Relaxed structures from a DFT study of the Si vacancy at the Si core of the basal 30° Shockley partial in SiC (P63mc)

They can include metastable forms and reference structures, such as a clean host or a free molecule. Learned potentials proposed many of the starting structures, and made any amorphous part.

The defect in the perfect supercell (C448Si447, charge -2, net moment 2 μB), relaxed in r2SCAN:
895
Lattice="18.6574 -20.1532 -1.5388 18.6574 20.1532 1.5388 0 0 12.3107" pbc="T T T"
Si 17.779 -17.642 0
C 17.767 -15.735 0
Si 15.995 -15.118 0
Si 21.321 -15.123 0
C 15.991 -13.225 0
C 21.323 -13.226 0
Si 14.216 -12.597 0
Si 19.546 -12.599 0
Si 24.875 -12.598 0
C 14.215 -10.7 0
C 19.546 -10.7 0
C 24.877 -10.701 0
Si 10.66 -10.077 0
Si 15.992 -10.078 0
Si 21.323 -10.08 0
Si 26.654 -10.079 0
C 10.662 -8.189 0
C 15.992 -8.188 0
C 21.323 -8.188 0
C 26.654 -8.189 0
Si 7.105 -7.556 0
Si 12.437 -7.558 0
Si 17.769 -7.559 0
Si 23.1 -7.559 0
Si 28.433 -7.558 0
C 7.112 -5.665 -0.001
C 12.44 -5.663 0
C 17.77 -5.663 0
C 23.1 -5.663 0
C 28.43 -5.663 0
Si 5.325 -5.033 0.009
Si 10.66 -5.039 0
Si 15.992 -5.04 0
Si 21.323 -5.04 0
Si 26.655 -5.04 0
Si 31.991 -5.036 0
C 10.664 -3.151 0
C 15.993 -3.151 0
C 21.323 -3.151 0
C 26.652 -3.151 0
C 5.344 -3.149 -0.012
C 31.98 -3.149 0
Si 3.518 -2.539 0.045
Si 8.88 -2.522 0.001
Si 14.214 -2.52 0
Si 19.546 -2.52 0
Si 24.877 -2.52 0
Si 30.21 -2.519 0
C 3.548 -0.632 0.003
C 8.884 -0.626 0.001
C 14.216 -0.625 0
C 19.546 -0.626 0
C 24.875 -0.626 0
C 30.205 -0.624 0
C 35.528 -0.617 -0.002
Si 0.016 -0.02 0.041
Si 5.31 -0.013 0.004
Si 10.656 -0.003 0.001
Si 15.991 -0.002 0
Si 21.323 -0.002 0
Si 26.654 -0.002 0
Si 31.988 -0.002 0
C 18.57 16.944 1.393
Si 20.427 -17.646 1.532
C 15.103 -15.736 1.54
C 20.433 -15.737 1.539
Si 18.656 -15.121 1.54
C 13.326 -13.226 1.539
C 18.657 -13.225 1.539
C 23.989 -13.226 1.54
Si 16.881 -12.597 1.539
Si 22.21 -12.599 1.538
C 11.55 -10.701 1.539
C 16.88 -10.7 1.539
C 22.212 -10.701 1.539
Si 13.326 -10.078 1.539
Si 18.658 -10.079 1.539
Si 23.988 -10.079 1.539
C 7.997 -8.191 1.539
C 13.327 -8.188 1.539
C 18.658 -8.188 1.539
C 23.989 -8.189 1.539
C 29.32 -8.189 1.539
Si 9.771 -7.557 1.539
Si 15.103 -7.558 1.539
Si 20.435 -7.559 1.539
Si 25.766 -7.559 1.539
C 9.775 -5.664 1.539
C 15.105 -5.663 1.539
C 20.435 -5.663 1.539
C 25.765 -5.663 1.539
C 31.096 -5.662 1.539
Si 7.992 -5.039 1.539
Si 13.326 -5.04 1.539
Si 18.658 -5.04 1.539
Si 23.989 -5.04 1.539
Si 29.323 -5.038 1.539
C 7.999 -3.152 1.539
C 13.328 -3.151 1.539
C 18.658 -3.151 1.539
C 23.988 -3.151 1.539
C 29.317 -3.15 1.539
Si 6.206 -2.528 1.539
Si 11.548 -2.521 1.539
Si 16.88 -2.52 1.539
Si 22.212 -2.52 1.539
Si 27.544 -2.52 1.539
Si 32.878 -2.517 1.539
C 6.217 -0.628 1.539
C 11.55 -0.625 1.539
C 16.881 -0.625 1.539
C 22.211 -0.626 1.539
C 27.54 -0.625 1.539
C 32.869 -0.622 1.539
C 0.861 -0.502 1.539
Si 2.605 -0.041 1.539
Si 7.985 -0.006 1.539
Si 13.324 -0.002 1.539
Si 18.657 -0.002 1.539
Si 23.988 -0.002 1.539
Si 29.321 -0.002 1.539
Si 34.658 -0.001 1.539
C 2.674 1.894 1.539
C 7.995 1.886 1.539
C 13.327 1.887 1.539
C 18.657 1.886 1.539
C 23.988 1.886 1.539
C 29.318 1.888 1.539
C 34.647 1.893 1.539
Si 4.432 2.513 1.539
Si 9.768 2.516 1.539
Si 15.102 2.518 1.539
Si 20.434 2.518 1.539
Si 25.766 2.518 1.539
Si 31.099 2.518 1.539
C 4.446 4.418 1.539
C 9.773 4.413 1.539
C 15.104 4.412 1.539
C 20.434 4.411 1.539
C 25.765 4.412 1.539
C 31.095 4.414 1.539
Si 7.993 5.034 1.539
Si 13.326 5.037 1.539
Si 18.657 5.037 1.539
Si 23.988 5.037 1.539
Si 29.32 5.037 1.539
C 7.996 6.925 1.539
C 13.327 6.925 1.539
C 18.658 6.923 1.539
C 23.988 6.923 1.539
C 29.318 6.926 1.539
Si 11.55 7.557 1.539
Si 16.881 7.558 1.539
Si 22.211 7.557 1.539
Si 27.542 7.557 1.539
C 16.881 9.449 1.539
C 22.212 9.447 1.539
C 11.55 9.451 1.539
C 27.542 9.45 1.539
Si 13.329 10.077 1.539
Si 18.66 10.079 1.54
Si 23.989 10.075 1.538
C 13.328 11.964 1.539
C 18.66 11.959 1.539
C 23.992 11.954 1.536
Si 15.109 12.6 1.54
Si 20.439 12.603 1.542
C 15.106 14.491 1.54
C 20.441 14.48 1.541
C 18.644 -18.248 1.557
Si 18.674 15.123 1.55
Si 16.891 17.649 1.551
Si 3.518 -2.539 3.034
Si 0.016 -0.019 3.037
Si 17.77 -17.63 3.077
C 17.764 -15.728 3.084
Si 15.992 -15.115 3.079
Si 21.32 -15.121 3.075
C 15.99 -13.223 3.078
C 21.323 -13.226 3.078
Si 14.215 -12.596 3.078
Si 19.546 -12.598 3.077
Si 24.875 -12.598 3.078
C 14.215 -10.7 3.078
C 19.546 -10.7 3.078
C 24.877 -10.701 3.078
Si 10.66 -10.077 3.078
Si 15.992 -10.078 3.078
Si 21.323 -10.079 3.078
Si 26.654 -10.079 3.078
C 10.662 -8.189 3.078
C 15.992 -8.188 3.078
C 21.323 -8.188 3.078
C 26.654 -8.189 3.078
Si 7.105 -7.556 3.078
Si 12.437 -7.558 3.078
Si 17.769 -7.558 3.078
Si 23.1 -7.559 3.078
Si 28.433 -7.558 3.078
C 7.112 -5.665 3.08
C 12.44 -5.663 3.078
C 17.77 -5.663 3.078
C 23.1 -5.663 3.078
C 28.43 -5.663 3.078
Si 5.325 -5.033 3.069
Si 10.66 -5.039 3.078
Si 15.992 -5.04 3.078
Si 21.323 -5.04 3.078
Si 26.655 -5.04 3.078
Si 31.991 -5.036 3.077
C 10.664 -3.151 3.078
C 15.993 -3.151 3.078
C 21.323 -3.151 3.078
C 26.652 -3.151 3.078
C 5.344 -3.149 3.091
C 31.981 -3.149 3.078
Si 8.88 -2.522 3.078
Si 14.214 -2.52 3.078
Si 19.546 -2.52 3.078
Si 24.877 -2.52 3.078
Si 30.21 -2.519 3.078
C 3.548 -0.632 3.075
C 8.884 -0.626 3.078
C 14.216 -0.625 3.078
C 19.546 -0.626 3.078
C 24.875 -0.626 3.078
C 30.205 -0.624 3.078
C 35.529 -0.617 3.079
Si 5.31 -0.013 3.074
Si 10.656 -0.003 3.078
Si 15.991 -0.002 3.078
Si 21.323 -0.002 3.078
Si 26.654 -0.002 3.078
Si 31.988 -0.002 3.077
C 5.33 1.886 3.077
C 10.661 1.887 3.078
C 15.992 1.886 3.078
C 21.322 1.886 3.078
C 26.653 1.887 3.078
C 31.983 1.89 3.078
Si 7.1 2.513 3.077
Si 12.435 2.517 3.078
Si 17.768 2.518 3.078
Si 23.1 2.518 3.078
Si 28.432 2.518 3.077
Si 33.766 2.517 3.077
C 7.108 4.413 3.078
C 12.438 4.412 3.078
C 17.769 4.412 3.078
C 23.1 4.411 3.078
C 28.43 4.413 3.078
Si 5.328 5.034 3.077
Si 10.659 5.035 3.078
Si 15.992 5.037 3.078
Si 21.323 5.037 3.078
Si 26.654 5.037 3.078
Si 31.986 5.036 3.078
C 10.662 6.925 3.078
C 15.992 6.924 3.078
C 21.323 6.922 3.078
C 26.654 6.924 3.078
Si 8.884 7.555 3.078
Si 14.216 7.558 3.078
Si 19.546 7.558 3.078
Si 24.877 7.557 3.078
Si 30.208 7.557 3.078
C 19.547 9.447 3.078
C 24.877 9.448 3.078
C 8.885 9.451 3.078
C 14.216 9.451 3.078
Si 10.663 10.076 3.078
Si 15.995 10.078 3.078
Si 21.324 10.078 3.078
Si 26.652 10.077 3.078
C 15.994 11.962 3.078
C 21.328 11.956 3.078
Si 12.442 12.598 3.078
Si 17.775 12.6 3.078
Si 23.107 12.594 3.078
C 17.772 14.485 3.078
C 23.114 14.459 3.078
Si 16.004 15.123 3.078
Si 21.327 15.158 3.078
C 21.434 16.941 3.078
C 15.986 17.006 3.078
C 18.654 -18.261 4.618
Si 20.432 -17.64 4.613
C 15.101 -15.737 4.618
C 20.433 -15.738 4.616
Si 18.656 -15.116 4.617
C 13.326 -13.226 4.617
C 18.658 -13.223 4.618
C 23.988 -13.227 4.616
Si 16.881 -12.597 4.616
Si 22.21 -12.599 4.616
C 11.55 -10.701 4.617
C 16.881 -10.699 4.617
C 22.212 -10.701 4.617
Si 13.326 -10.077 4.617
Si 18.658 -10.079 4.616
Si 23.988 -10.079 4.617
C 7.998 -8.191 4.618
C 13.327 -8.188 4.617
C 18.658 -8.188 4.617
C 23.989 -8.189 4.617
C 29.32 -8.189 4.617
Si 9.771 -7.557 4.617
Si 15.103 -7.558 4.617
Si 20.435 -7.559 4.616
Si 25.766 -7.559 4.616
C 9.776 -5.664 4.618
C 15.105 -5.663 4.617
C 20.435 -5.663 4.616
C 25.765 -5.663 4.616
C 31.096 -5.663 4.616
Si 7.994 -5.037 4.616
Si 13.326 -5.04 4.617
Si 18.658 -5.04 4.617
Si 23.989 -5.04 4.616
Si 29.322 -5.039 4.616
C 8.005 -3.15 4.621
C 13.329 -3.151 4.617
C 18.658 -3.151 4.617
C 23.987 -3.151 4.616
C 29.317 -3.15 4.617
Si 6.218 -2.523 4.613
Si 11.548 -2.52 4.617
Si 16.88 -2.52 4.617
Si 22.212 -2.52 4.616
Si 27.543 -2.52 4.617
Si 32.873 -2.518 4.619
C 0.887 -0.618 4.616
C 6.219 -0.625 4.616
C 11.55 -0.625 4.617
C 16.881 -0.626 4.617
C 22.211 -0.626 4.616
C 27.54 -0.625 4.617
C 32.868 -0.622 4.618
Si 2.661 -0.012 4.603
Si 7.989 -0.005 4.616
Si 13.324 -0.002 4.617
Si 18.657 -0.002 4.617
Si 23.988 -0.002 4.616
Si 29.32 -0.002 4.617
Si 34.656 -0.001 4.612
C 2.663 1.888 4.616
C 7.996 1.887 4.617
C 13.327 1.887 4.617
C 18.657 1.886 4.617
C 23.987 1.886 4.616
C 29.317 1.888 4.617
C 34.645 1.893 4.62
Si 4.436 2.512 4.613
Si 9.769 2.516 4.617
Si 15.102 2.518 4.617
Si 20.434 2.518 4.617
Si 25.765 2.518 4.616
Si 31.098 2.518 4.616
C 4.442 4.414 4.616
C 9.773 4.413 4.617
C 15.104 4.412 4.617
C 20.434 4.411 4.617
C 25.765 4.412 4.617
C 31.094 4.414 4.617
Si 7.993 5.034 4.616
Si 13.326 5.037 4.617
Si 18.657 5.037 4.617
Si 23.988 5.037 4.617
Si 29.32 5.037 4.617
C 7.996 6.926 4.617
C 13.327 6.925 4.617
C 18.658 6.923 4.617
C 23.988 6.923 4.617
C 29.318 6.926 4.617
Si 11.55 7.557 4.617
Si 16.881 7.558 4.617
Si 22.211 7.557 4.617
Si 27.542 7.557 4.617
C 16.881 9.449 4.617
C 22.212 9.447 4.617
C 11.55 9.451 4.617
C 27.542 9.45 4.617
Si 13.329 10.077 4.617
Si 18.66 10.079 4.616
Si 23.989 10.075 4.619
C 13.328 11.964 4.617
C 18.66 11.959 4.617
C 23.992 11.954 4.62
Si 15.109 12.6 4.616
Si 20.44 12.603 4.614
C 15.106 14.491 4.616
C 20.441 14.48 4.616
Si 18.675 15.123 4.605
Si 16.89 17.649 4.604
C 18.57 16.944 4.763
Si 3.551 -2.521 6.147
Si 0.006 -0.003 6.147
Si 21.319 15.122 6.147
Si 19.559 17.645 6.136
Si 17.772 -17.637 6.155
C 17.767 -15.736 6.155
Si 15.992 -15.117 6.155
Si 21.32 -15.12 6.155
C 15.992 -13.225 6.155
C 21.323 -13.226 6.155
Si 14.216 -12.596 6.155
Si 19.546 -12.596 6.155
Si 24.875 -12.599 6.155
C 14.215 -10.7 6.155
C 19.547 -10.699 6.155
C 24.877 -10.701 6.155
Si 10.661 -10.077 6.156
Si 15.992 -10.078 6.155
Si 21.323 -10.079 6.155
Si 26.654 -10.079 6.155
C 10.663 -8.189 6.156
C 15.993 -8.188 6.155
C 21.323 -8.188 6.155
C 26.654 -8.189 6.155
Si 7.106 -7.556 6.155
Si 12.438 -7.557 6.156
Si 17.769 -7.559 6.155
Si 23.1 -7.559 6.155
Si 28.432 -7.558 6.155
C 7.11 -5.664 6.156
C 12.44 -5.663 6.156
C 17.77 -5.663 6.155
C 23.1 -5.663 6.155
C 28.43 -5.663 6.155
Si 5.327 -5.036 6.152
Si 10.661 -5.039 6.156
Si 15.992 -5.04 6.155
Si 21.323 -5.04 6.155
Si 26.655 -5.04 6.155
Si 31.989 -5.037 6.156
C 5.335 -3.151 6.157
C 10.666 -3.151 6.157
C 15.993 -3.151 6.155
C 21.323 -3.151 6.155
C 26.652 -3.151 6.155
C 31.978 -3.15 6.158
Si 8.884 -2.52 6.156
Si 14.215 -2.52 6.155
Si 19.546 -2.52 6.155
Si 24.877 -2.52 6.155
Si 30.208 -2.519 6.156
C 3.554 -0.624 6.155
C 8.886 -0.625 6.156
C 14.216 -0.625 6.155
C 19.546 -0.626 6.155
C 24.875 -0.626 6.155
C 30.204 -0.624 6.156
C 35.537 -0.622 6.155
Si 5.325 -0.006 6.153
Si 10.658 -0.002 6.156
Si 15.991 -0.002 6.155
Si 21.323 -0.002 6.155
Si 26.654 -0.002 6.155
Si 31.987 -0.001 6.155
C 5.33 1.888 6.155
C 10.662 1.887 6.156
C 15.992 1.887 6.155
C 21.322 1.886 6.155
C 26.652 1.887 6.155
C 31.981 1.889 6.156
Si 7.103 2.515 6.155
Si 12.436 2.518 6.156
Si 17.768 2.518 6.155
Si 23.1 2.518 6.155
Si 28.431 2.518 6.155
Si 33.763 2.518 6.155
C 7.107 4.413 6.155
C 12.438 4.413 6.156
C 17.769 4.411 6.155
C 23.099 4.411 6.155
C 28.429 4.413 6.155
Si 5.327 5.033 6.154
Si 10.66 5.036 6.155
Si 15.992 5.037 6.155
Si 21.323 5.037 6.155
Si 26.654 5.037 6.155
Si 31.985 5.037 6.156
C 10.662 6.925 6.155
C 15.992 6.924 6.156
C 21.323 6.923 6.156
C 26.654 6.924 6.156
Si 8.884 7.556 6.155
Si 14.215 7.557 6.155
Si 19.546 7.558 6.155
Si 24.877 7.557 6.156
Si 30.207 7.557 6.156
C 14.215 9.45 6.155
C 19.547 9.448 6.156
C 24.878 9.447 6.157
C 8.885 9.451 6.155
Si 10.663 10.076 6.155
Si 15.994 10.077 6.155
Si 21.324 10.078 6.155
Si 26.653 10.077 6.156
C 15.992 11.96 6.155
C 21.325 11.959 6.156
Si 12.442 12.597 6.155
Si 17.773 12.597 6.157
Si 23.099 12.599 6.154
C 17.769 14.478 6.158
C 23.102 14.488 6.155
Si 16.002 15.121 6.154
C 15.979 17.007 6.158
C 21.328 17.001 6.156
C 18.654 -18.261 7.692
Si 20.432 -17.64 7.698
C 15.101 -15.737 7.693
C 20.432 -15.738 7.694
Si 18.656 -15.116 7.693
C 13.326 -13.226 7.694
C 18.658 -13.223 7.693
C 23.988 -13.227 7.694
Si 16.881 -12.596 7.694
Si 22.21 -12.599 7.694
C 11.55 -10.701 7.694
C 16.881 -10.699 7.694
C 22.212 -10.701 7.694
Si 13.326 -10.077 7.694
Si 18.658 -10.079 7.694
Si 23.988 -10.079 7.694
C 7.997 -8.19 7.695
C 13.328 -8.188 7.694
C 18.658 -8.188 7.694
C 23.989 -8.189 7.694
C 29.319 -8.189 7.694
Si 9.772 -7.557 7.695
Si 15.104 -7.558 7.694
Si 20.435 -7.559 7.694
Si 25.766 -7.559 7.694
C 9.775 -5.663 7.695
C 15.105 -5.663 7.694
C 20.435 -5.663 7.694
C 25.765 -5.663 7.694
C 31.095 -5.663 7.694
Si 7.993 -5.038 7.695
Si 13.327 -5.039 7.694
Si 18.658 -5.04 7.694
Si 23.989 -5.04 7.694
Si 29.321 -5.039 7.694
C 8 -3.15 7.695
C 13.33 -3.151 7.694
C 18.658 -3.151 7.694
C 23.987 -3.151 7.694
C 29.314 -3.151 7.694
Si 6.215 -2.521 7.695
Si 11.551 -2.52 7.695
Si 16.88 -2.52 7.694
Si 22.212 -2.52 7.694
Si 27.542 -2.52 7.694
Si 32.877 -2.519 7.694
C 0.887 -0.621 7.694
C 6.22 -0.625 7.694
C 11.551 -0.625 7.694
C 16.881 -0.625 7.694
C 22.21 -0.626 7.694
C 27.539 -0.625 7.694
C 32.871 -0.623 7.694
Si 2.665 -0.006 7.694
Si 7.992 -0.004 7.695
Si 13.325 -0.002 7.694
Si 18.657 -0.002 7.694
Si 23.988 -0.002 7.694
Si 29.319 -0.001 7.694
Si 34.656 -0.003 7.694
C 2.664 1.889 7.694
C 7.996 1.888 7.694
C 13.327 1.887 7.694
C 18.657 1.886 7.694
C 23.987 1.886 7.694
C 29.316 1.888 7.694
C 34.647 1.89 7.694
Si 4.438 2.514 7.694
Si 9.769 2.517 7.694
Si 15.102 2.518 7.694
Si 20.434 2.518 7.694
Si 25.765 2.518 7.694
Si 31.097 2.518 7.694
C 4.441 4.414 7.694
C 9.773 4.413 7.694
C 15.104 4.412 7.694
C 20.434 4.411 7.694
C 25.764 4.412 7.694
C 31.093 4.415 7.694
Si 7.993 5.034 7.694
Si 13.326 5.037 7.694
Si 18.657 5.037 7.694
Si 23.988 5.037 7.694
Si 29.319 5.037 7.694
C 7.996 6.926 7.694
C 13.327 6.925 7.695
C 18.657 6.923 7.694
C 23.988 6.923 7.695
C 29.318 6.926 7.694
Si 11.55 7.557 7.694
Si 16.881 7.558 7.694
Si 22.212 7.558 7.694
Si 27.542 7.557 7.695
C 16.881 9.45 7.694
C 22.212 9.448 7.695
C 11.55 9.451 7.694
C 27.543 9.451 7.695
Si 13.329 10.077 7.694
Si 18.66 10.077 7.695
Si 23.988 10.078 7.694
C 13.328 11.964 7.694
C 18.66 11.959 7.696
C 23.99 11.962 7.695
Si 15.108 12.599 7.694
Si 20.436 12.6 7.693
C 15.104 14.491 7.694
C 20.436 14.489 7.694
Si 18.66 15.122 7.689
C 18.663 17.007 7.7
Si 16.888 17.634 7.689
Si 17.77 -17.63 9.233
C 17.764 -15.728 9.227
Si 15.992 -15.115 9.231
Si 21.32 -15.121 9.235
C 15.99 -13.223 9.233
C 21.323 -13.226 9.233
Si 14.215 -12.596 9.233
Si 19.546 -12.598 9.233
Si 24.875 -12.598 9.233
C 14.215 -10.7 9.233
C 19.546 -10.7 9.233
C 24.877 -10.701 9.233
Si 10.661 -10.077 9.233
Si 15.992 -10.078 9.233
Si 21.323 -10.079 9.233
Si 26.654 -10.079 9.233
C 10.663 -8.189 9.233
C 15.993 -8.188 9.233
C 21.323 -8.188 9.233
C 26.654 -8.189 9.233
Si 7.106 -7.556 9.234
Si 12.438 -7.558 9.233
Si 17.769 -7.559 9.233
Si 23.1 -7.559 9.233
Si 28.432 -7.558 9.233
C 7.109 -5.664 9.233
C 12.44 -5.663 9.233
C 17.77 -5.663 9.233
C 23.1 -5.663 9.233
C 28.43 -5.663 9.233
Si 5.327 -5.036 9.237
Si 10.661 -5.039 9.233
Si 15.992 -5.04 9.233
Si 21.323 -5.04 9.233
Si 26.655 -5.04 9.233
Si 31.989 -5.037 9.233
C 5.335 -3.151 9.232
C 10.666 -3.151 9.232
C 15.993 -3.151 9.233
C 21.323 -3.151 9.233
C 26.652 -3.151 9.233
C 31.978 -3.15 9.231
Si 3.551 -2.521 9.242
Si 8.885 -2.52 9.233
Si 14.215 -2.52 9.233
Si 19.546 -2.52 9.233
Si 24.877 -2.52 9.233
Si 30.208 -2.519 9.232
C 3.554 -0.624 9.234
C 8.886 -0.625 9.233
C 14.216 -0.625 9.233
C 19.546 -0.626 9.233
C 24.875 -0.626 9.233
C 30.204 -0.624 9.232
C 35.537 -0.622 9.233
Si 0.006 -0.003 9.241
Si 5.325 -0.006 9.236
Si 10.658 -0.002 9.233
Si 15.991 -0.002 9.233
Si 21.323 -0.002 9.233
Si 26.654 -0.002 9.233
Si 31.987 -0.002 9.233
C 5.33 1.888 9.234
C 10.662 1.887 9.233
C 15.992 1.887 9.233
C 21.322 1.886 9.233
C 26.652 1.887 9.233
C 31.981 1.889 9.232
Si 7.103 2.515 9.234
Si 12.436 2.518 9.233
Si 17.768 2.518 9.233
Si 23.1 2.518 9.233
Si 28.431 2.518 9.233
Si 33.763 2.518 9.233
C 7.107 4.413 9.233
C 12.438 4.413 9.233
C 17.769 4.412 9.233
C 23.099 4.411 9.233
C 28.429 4.413 9.233
Si 5.327 5.033 9.234
Si 10.66 5.036 9.233
Si 15.992 5.037 9.233
Si 21.323 5.037 9.233
Si 26.654 5.037 9.233
Si 31.985 5.037 9.233
C 10.662 6.925 9.233
C 15.992 6.924 9.233
C 21.323 6.923 9.233
C 26.653 6.925 9.233
Si 8.884 7.556 9.233
Si 14.216 7.558 9.233
Si 19.547 7.557 9.233
Si 24.877 7.558 9.233
Si 30.207 7.557 9.233
C 19.547 9.448 9.233
C 24.877 9.45 9.233
C 8.885 9.451 9.233
C 14.216 9.451 9.233
Si 10.662 10.076 9.233
Si 15.995 10.078 9.233
Si 21.324 10.079 9.233
Si 26.653 10.077 9.233
C 15.994 11.963 9.233
C 21.324 11.962 9.233
Si 12.441 12.597 9.233
Si 17.774 12.601 9.233
Si 23.099 12.599 9.233
C 17.771 14.491 9.233
C 23.101 14.49 9.233
Si 15.998 15.118 9.233
Si 21.321 15.119 9.233
C 15.992 17.005 9.233
C 21.328 17.005 9.233
Si 19.548 17.635 9.233
C 18.644 -18.247 10.754
Si 20.427 -17.646 10.78
C 15.103 -15.736 10.771
C 20.433 -15.737 10.771
Si 18.656 -15.121 10.771
C 13.326 -13.226 10.772
C 18.657 -13.225 10.771
C 23.989 -13.226 10.771
Si 16.881 -12.597 10.772
Si 22.21 -12.599 10.772
C 11.55 -10.701 10.772
C 16.88 -10.7 10.772
C 22.212 -10.701 10.772
Si 13.326 -10.078 10.772
Si 18.658 -10.079 10.772
Si 23.988 -10.079 10.772
C 7.998 -8.191 10.772
C 13.327 -8.188 10.772
C 18.658 -8.188 10.772
C 23.989 -8.189 10.772
C 29.32 -8.189 10.772
Si 9.771 -7.557 10.772
Si 15.103 -7.558 10.772
Si 20.435 -7.559 10.772
Si 25.766 -7.559 10.772
C 9.776 -5.664 10.771
C 15.105 -5.663 10.772
C 20.435 -5.663 10.772
C 25.765 -5.663 10.772
C 31.096 -5.663 10.772
Si 7.994 -5.037 10.773
Si 13.326 -5.04 10.772
Si 18.658 -5.04 10.772
Si 23.989 -5.04 10.772
Si 29.322 -5.039 10.772
C 8.005 -3.15 10.768
C 13.329 -3.151 10.772
C 18.658 -3.151 10.772
C 23.987 -3.151 10.772
C 29.317 -3.15 10.772
Si 6.218 -2.523 10.776
Si 11.548 -2.52 10.772
Si 16.88 -2.52 10.772
Si 22.212 -2.52 10.772
Si 27.543 -2.52 10.772
Si 32.873 -2.518 10.77
C 0.886 -0.618 10.773
C 6.219 -0.625 10.773
C 11.55 -0.625 10.772
C 16.881 -0.625 10.772
C 22.211 -0.626 10.772
C 27.54 -0.625 10.772
C 32.868 -0.622 10.77
Si 2.661 -0.011 10.786
Si 7.989 -0.005 10.773
Si 13.324 -0.002 10.772
Si 18.657 -0.002 10.772
Si 23.988 -0.002 10.772
Si 29.32 -0.002 10.772
Si 34.656 -0.001 10.776
C 2.663 1.888 10.773
C 7.996 1.887 10.772
C 13.327 1.887 10.772
C 18.657 1.886 10.772
C 23.987 1.886 10.772
C 29.317 1.888 10.772
C 34.645 1.893 10.768
Si 4.436 2.512 10.776
Si 9.769 2.516 10.772
Si 15.102 2.518 10.772
Si 20.434 2.518 10.772
Si 25.765 2.518 10.772
Si 31.098 2.518 10.772
C 4.442 4.414 10.772
C 9.773 4.413 10.772
C 15.104 4.412 10.772
C 20.434 4.411 10.772
C 25.765 4.412 10.772
C 31.094 4.414 10.772
Si 7.993 5.034 10.773
Si 13.326 5.037 10.772
Si 18.657 5.037 10.772
Si 23.988 5.037 10.772
Si 29.32 5.037 10.772
C 7.996 6.926 10.772
C 13.327 6.925 10.772
C 18.657 6.923 10.772
C 23.988 6.923 10.772
C 29.318 6.926 10.772
Si 11.55 7.557 10.772
Si 16.881 7.558 10.772
Si 22.212 7.558 10.772
Si 27.542 7.557 10.772
C 16.881 9.45 10.772
C 22.212 9.449 10.772
C 11.55 9.451 10.772
C 27.543 9.451 10.772
Si 13.329 10.077 10.772
Si 18.66 10.077 10.772
Si 23.988 10.078 10.772
C 13.328 11.964 10.772
C 18.66 11.959 10.771
C 23.989 11.963 10.772
Si 15.108 12.599 10.773
Si 20.436 12.601 10.774
C 15.104 14.491 10.773
C 20.436 14.489 10.773
Si 18.66 15.122 10.777
C 18.663 17.007 10.766
Si 16.888 17.634 10.777
C 5.33 1.886 12.311
C 10.661 1.887 12.311
C 15.992 1.886 12.311
C 21.322 1.886 12.311
C 26.653 1.887 12.311
C 31.983 1.89 12.31
Si 7.1 2.513 12.311
Si 12.435 2.517 12.311
Si 17.768 2.518 12.311
Si 23.1 2.518 12.311
Si 28.432 2.518 12.311
Si 33.766 2.517 12.311
C 7.108 4.413 12.311
C 12.438 4.413 12.311
C 17.769 4.412 12.311
C 23.099 4.411 12.311
C 28.43 4.413 12.311
Si 5.328 5.034 12.312
Si 10.659 5.035 12.311
Si 15.992 5.037 12.311
Si 21.323 5.037 12.311
Si 26.654 5.037 12.311
Si 31.986 5.036 12.311
C 10.662 6.925 12.311
C 15.992 6.924 12.311
C 21.323 6.923 12.311
C 26.654 6.924 12.311
Si 8.884 7.555 12.311
Si 14.215 7.557 12.311
Si 19.546 7.558 12.311
Si 24.877 7.557 12.31
Si 30.208 7.557 12.311
C 14.215 9.45 12.311
C 19.547 9.448 12.311
C 24.878 9.447 12.309
C 8.885 9.451 12.311
Si 10.663 10.076 12.311
Si 15.994 10.077 12.311
Si 21.324 10.078 12.311
Si 26.653 10.076 12.311
C 15.992 11.96 12.311
C 21.325 11.959 12.311
Si 12.442 12.597 12.311
Si 17.773 12.597 12.31
Si 23.099 12.599 12.313
C 17.769 14.477 12.308
C 23.101 14.488 12.312
Si 16.002 15.121 12.313
Si 21.319 15.122 12.32
C 15.979 17.007 12.308
C 21.328 17.001 12.311
Si 19.558 17.645 12.33
